Relaxed point defects in Au2Zr (I4/mmm)

Each is one defect in a periodic cell, named by the atoms that it adds and removes. Nearby atoms may have rearranged, and its site needn't be the most stable one. Unless it was free, the lattice is the bulk crystal's, which may come from another functional.

One Zr vacancy (Au32Zr15, net moment 1.8 μB), relaxed in r2SCAN:
47
Lattice="7.1449 7.1449 0 -7.1449 0 -8.8193 -14.2898 14.2898 -17.6387" pbc="T T T"
Au -17.898 14.29 -23.537
Au -14.29 17.898 -23.537
Zr -16.068 12.511 -22.036
Zr -16.068 16.068 -22.036
Zr -12.511 16.068 -22.036
Au -10.717 17.862 -20.574
Au -14.29 14.29 -20.532
Au -12.508 12.508 -19.082
Au -12.508 16.072 -19.082
Au -8.933 16.078 -19.112
Au -8.927 19.653 -19.082
Zr -14.29 10.785 -17.639
Zr -10.785 14.29 -17.639
Au -12.502 8.933 -16.166
Au -12.508 12.508 -16.195
Au -8.933 12.502 -16.166
Au -8.933 16.078 -16.166
Au -10.681 7.145 -14.718
Au -10.717 10.717 -14.704
Au -7.145 10.681 -14.718
Au -7.145 14.29 -14.717
Zr -8.923 8.923 -13.242
Zr -5.366 12.511 -13.217
Au -3.572 10.717 -11.754
Au -7.145 7.145 -11.741
Au -7.145 10.754 -11.741
Au -3.609 14.29 -11.741
Au -5.357 5.357 -10.292
Au -5.357 8.933 -10.292
Au -1.782 8.927 -10.263
Au -1.788 12.502 -10.292
Zr -7.145 3.505 -8.819
Zr -7.145 7.145 -8.819
Zr -3.505 7.145 -8.819
Zr -3.572 10.717 -8.819
Au -5.363 1.782 -7.376
Au -1.782 5.363 -7.376
Au -1.782 8.927 -7.376
Au -5.357 5.357 -7.346
Au -3.572 3.572 -5.884
Au 0 7.145 -5.926
Zr -1.779 5.366 -4.422
Zr 1.779 5.366 -4.422
Zr 1.779 8.923 -4.422
Au 0 3.536 -2.921
Au 3.609 7.145 -2.921
Zr 3.572 3.572 0

One Au vacancy (Au31Zr16), relaxed in r2SCAN:
47
Lattice="7.1449 7.1449 0 -7.1449 0 -8.8193 -14.2898 14.2898 -17.6387" pbc="T T T"
Au -17.922 14.29 -23.533
Au -14.29 17.922 -23.533
Zr -16.078 12.501 -22.046
Zr -12.501 16.078 -22.046
Au -14.29 14.29 -20.551
Au -10.717 17.862 -20.568
Au -12.507 12.507 -19.114
Au -12.507 16.073 -19.114
Au -8.913 16.058 -19.121
Au -8.928 19.652 -19.114
Zr -10.717 10.717 -17.634
Zr -10.729 14.29 -17.627
Zr -7.145 14.29 -17.631
Zr -7.145 17.874 -17.627
Au -12.504 8.931 -16.144
Au -12.55 12.55 -16.141
Au -8.931 12.504 -16.144
Au -8.931 16.076 -16.144
Au -10.658 7.145 -14.714
Au -10.717 10.717 -14.723
Au -7.145 10.658 -14.714
Au -7.145 14.29 -14.708
Zr -8.92 8.92 -13.241
Zr -5.356 12.501 -13.227
Au -7.145 7.145 -11.871
Au -7.145 10.714 -11.745
Au -3.572 10.717 -11.748
Au -3.569 14.29 -11.745
Au -5.376 5.376 -10.301
Au -5.376 8.913 -10.301
Au -1.783 8.928 -10.295
Au -1.769 12.521 -10.301
Zr -3.572 3.572 -8.815
Zr -3.56 7.145 -8.808
Zr 0 7.145 -8.783
Zr 0 10.705 -8.808
Au -5.405 1.74 -7.322
Au -5.359 5.359 -7.325
Au -1.74 5.405 -7.322
Au -1.74 8.885 -7.322
Au -3.572 3.572 -5.904
Zr -1.789 1.789 -4.407
Zr -1.775 5.37 -4.421
Zr 1.775 5.37 -4.421
Zr 1.775 8.92 -4.421
Au 0 3.576 -2.926
Au 3.569 7.145 -2.926
